Relaxed surfaces of AgSi2P3 (Cc)

Miller indices refer to the conventional cell with roughly a = 6.6 Å, b = 11.4 Å, c = 6.6 Å, beta = 109.5°. A slab's termination, or an adsorbate's site, needn't be the most stable one. Unless it was free, the lattice is the bulk crystal's, which may come from another functional.

A (101) slab (12 Ag, 36 P and 24 Si atoms), relaxed in r2SCAN+rVV10 with the first 24 atoms held:
72
Lattice="10.5406 0 0 0 11.4671 0 0 0 24.0812" pbc="T T F"
Ag 2.552 0.954 11.033
Si 7.97 0.97 11.037
Si 2.7 4.764 11.037
Ag 7.822 4.78 11.033
P 1.377 6.628 11.014
P 6.647 10.573 11.014
P 6.505 2.711 11.16
P 1.235 3.023 11.16
P 6.566 6.872 11.157
Si 2.571 8.545 11.153
Si 7.841 8.656 11.153
P 1.296 10.329 11.157
P 9.261 0.894 12.921
P 3.99 4.839 12.921
Si 5.314 6.703 12.944
Ag 10.436 6.687 12.94
Si 0.043 10.498 12.944
Ag 5.166 10.513 12.94
P 3.91 1.138 13.064
Si 10.455 2.811 13.06
Si 5.184 2.923 13.06
P 9.18 4.595 13.064
P 3.849 8.444 13.067
P 9.119 8.756 13.067
P 6.799 6.536 6.722
P 1.528 10.665 6.722
P 1.091 7.1 7.186
P 6.361 10.101 7.186
P 1.149 2.724 7.311
P 6.419 3.01 7.311
Ag 7.501 0.784 7.581
Ag 2.231 4.95 7.581
Si 2.273 0.927 7.845
Si 7.544 4.807 7.845
Si 7.349 8.26 7.941
Si 2.078 8.941 7.941
Ag 5.504 6.672 8.936
Ag 0.234 10.528 8.936
P 4.092 0.925 9.108
P 9.362 4.809 9.108
Si 0.063 6.717 9.093
Si 5.333 10.484 9.093
P 9.287 1.052 9.239
Si 0.028 2.878 9.215
Si 5.298 2.856 9.215
P 4.017 4.682 9.239
P 9.139 8.498 9.306
P 3.869 8.702 9.306
Si 2.574 0.932 14.823
Si 7.844 4.801 14.823
P 6.554 6.692 14.835
P 1.283 10.508 14.835
P 1.21 2.754 14.888
P 6.481 2.979 14.888
P 1.491 6.644 15.039
Si 2.567 8.618 14.967
Si 7.837 8.583 14.967
P 6.761 10.557 15.039
Ag 8.222 1.107 15.251
Ag 2.952 4.627 15.251
Si 10.15 6.679 16.066
Si 4.88 10.522 16.066
Si 10.007 2.695 16.35
Si 4.737 3.038 16.35
Ag 4.828 6.562 16.605
Ag 10.098 10.639 16.605
P 3.821 0.949 16.714
P 9.092 4.785 16.714
P 9.011 8.381 16.818
P 3.741 8.82 16.818
P 9.237 1.224 17.637
P 3.967 4.509 17.637

A (010) slab (4 Ag, 12 P and 8 Si atoms), relaxed in r2SCAN+rVV10 with the first 8 atoms held:
24
Lattice="6.4711 0 0 2.0441 6.2126 0 0 0 24.0789" pbc="T T F"
P 3.236 2.271 10.901
Si 3.277 0.089 11.07
Ag 7.413 3.111 11.086
P 7.474 5.541 11.145
P 4.238 5.541 12.934
Si 0.041 0.089 13.009
Ag 4.177 3.111 12.993
P 6.471 2.271 13.178
P 3.264 2.542 7.097
P 7.659 5.416 7.312
Ag 3.431 0.198 7.68
Si 1.407 3.334 7.891
P 6.347 2.234 9.014
Si 4.187 3.02 9.054
Si 2.036 6.144 9.204
P 4.169 5.314 9.374
P 7.404 5.314 14.705
Si 5.272 6.144 14.875
Si 7.422 3.02 15.025
P 3.111 2.234 15.065
Si 4.642 3.334 16.188
Ag 0.195 0.198 16.399
P 4.423 5.416 16.767
P 6.5 2.542 16.982

A (11-1) slab (6 Ag, 18 P and 12 Si atoms), relaxed in r2SCAN+rVV10 with the first 12 atoms held:
36
Lattice="6.6006 0 0 2.2383 7.2928 0 0 0 27.6052" pbc="T T F"
Si 5.153 6.409 11.988
Ag 4.079 2.747 12.13
P 6.443 2.169 12.461
P 7.291 5.899 12.591
Si 6.317 0.221 13.684
Si 7.339 3.897 13.73
P 4.06 6.736 13.969
P 2.803 3.282 14.143
Si 3.97 4.808 15.193
Ag 2.923 1.137 15.321
P 5.281 0.558 15.587
P 6.114 4.141 15.617
P 5.642 6.371 7.479
Ag 3.215 6.55 7.711
P 4.085 2.863 7.796
Si 2.316 4.228 7.759
Si 5.347 4.558 8.836
Si 4.015 0.79 8.862
P 6.118 0.283 9.342
P 7.386 3.633 9.253
Si 0.754 1.719 10.42
Ag 1.945 5.404 10.522
P 2.896 1.08 10.836
P 4.312 4.784 10.809
Si 6.172 2.178 16.771
P 2.949 5.216 17.146
Ag 7.049 5.928 17.06
P 1.709 1.665 17.437
Si 2.907 3.402 18.515
Si 3.793 6.894 18.478
P 5.007 2.374 18.736
Si 5.082 0.146 19.099
P 5.692 6.068 19.245
Ag 6.622 3.84 19.834
P 2.467 6.618 20.273
P 2.31 4.382 20.476

A (13-3) slab (12 Ag, 36 P and 24 Si atoms), relaxed in r2SCAN+rVV10 with the first 24 atoms held:
72
Lattice="11.363 0 0 3.8307 10.7998 0 0 0 24.0001" pbc="T T F"
P 2.461 3.341 11.012
P 6.239 8.72 10.957
P 13.624 8.704 11.03
Si 7.932 10.104 11.038
P 9.753 3.392 11.091
P 6.033 3.579 11.136
Si 7.896 4.724 11.052
Si 4.237 4.837 11.106
Si 11.89 10.157 11.051
Ag 11.792 4.714 11.153
P 9.9 8.962 11.165
Ag 4.24 10.111 11.151
P 8.055 0.633 12.835
P 4.077 0.618 12.909
Si 9.748 2.018 12.916
Si 2.343 2.071 12.93
P 8.107 6.054 12.89
Si 13.543 7.438 12.93
P 0.353 0.876 13.044
Ag 6.056 2.025 13.03
P 4.037 6.105 12.969
P 11.68 6.292 13.014
Ag 6.076 7.427 13.032
Si 9.883 7.55 12.985
P 6.37 3.463 6.506
P 9.937 9.102 6.689
P 6.387 8.459 7.136
P 13.567 8.54 7.193
P 2.223 3.301 7.322
P 9.872 3.347 7.456
Ag 4.399 4.459 7.562
Ag 4.327 9.741 7.66
Si 7.828 4.308 7.755
Si 8.122 9.652 7.824
Si 11.777 9.667 7.771
Si 11.817 4.333 8.097
Ag 6.174 2.435 8.888
Ag 9.854 7.815 8.904
Si 2.253 2.017 9.125
P 11.755 6.231 9.117
Si 13.662 7.44 9.123
Si 6.165 7.486 9.133
P 8.017 0.626 9.193
P 4.223 0.698 9.188
P 0.413 0.801 9.222
P 7.985 6.058 9.206
Si 9.94 1.994 9.255
P 4.223 6.224 9.261
P 13.71 8.781 14.741
P 9.741 3.296 14.774
P 2.242 3.418 14.757
P 6.016 3.709 14.848
Si 8.032 4.807 14.836
P 9.757 8.836 14.82
Si 3.974 4.8 14.854
Si 7.804 10.195 14.871
Si 4.197 10.286 14.942
P 5.983 8.98 14.972
Ag 11.697 5.061 15.148
Ag 11.748 10.374 15.099
Si 6.012 1.839 16.017
Si 9.503 1.504 16.144
Si 9.988 6.98 16.142
Si 13.592 7.023 16.199
Ag 1.993 1.653 16.43
Ag 6.058 7.015 16.369
P 4.267 0.676 16.649
P 3.935 5.813 16.828
P 8.208 5.85 16.767
P 11.266 0.427 16.898
P 7.674 1.019 17.2
P 11.779 6.503 17.327

A (021) slab (6 Ag, 18 P and 12 Si atoms), relaxed in r2SCAN+rVV10 with the first 14 atoms held:
36
Lattice="6.5402 0 0 1.2477 8.4058 0 0 0 26.6203" pbc="T T F"
Ag 6.561 0.593 11.035
P 3.423 3.553 11.393
Si 5.604 4.263 11.765
P 2.361 7.11 12.134
Si 4.42 7.753 12.502
P 6.642 2.505 12.565
Si 2.161 2.917 13.181
P 5.682 6.013 13.261
Si 1.323 6.435 13.943
P 3.223 1.068 14.004
Ag 5.549 1.54 14.526
P 2.211 4.535 14.793
Ag 4.538 5.088 15.228
P 1.401 8.048 15.586
P 6.554 8.234 7.539
P 4.634 1.967 7.869
Si 6.593 3.354 7.96
P 3.268 6.4 8.164
Si 2.031 8.153 8.564
Si 5.274 6.899 9.003
P 1.277 1.781 9.185
P 6.335 4.945 9.706
Si 3.457 1.88 9.814
Ag 2.189 5.418 10.24
P 5.469 8.388 10.686
Si 2.325 0.306 15.921
P 5.702 3.271 16.34
P 4.733 7.023 16.724
Si 1.256 3.921 16.777
P 2.498 2.072 17.393
Si 6.81 7.317 17.458
Si 4.731 2.01 17.754
Ag 3.147 6.299 18.306
P 0.953 5.392 18.454
Ag 1.096 0.924 18.922
P 5.32 0.412 19.151
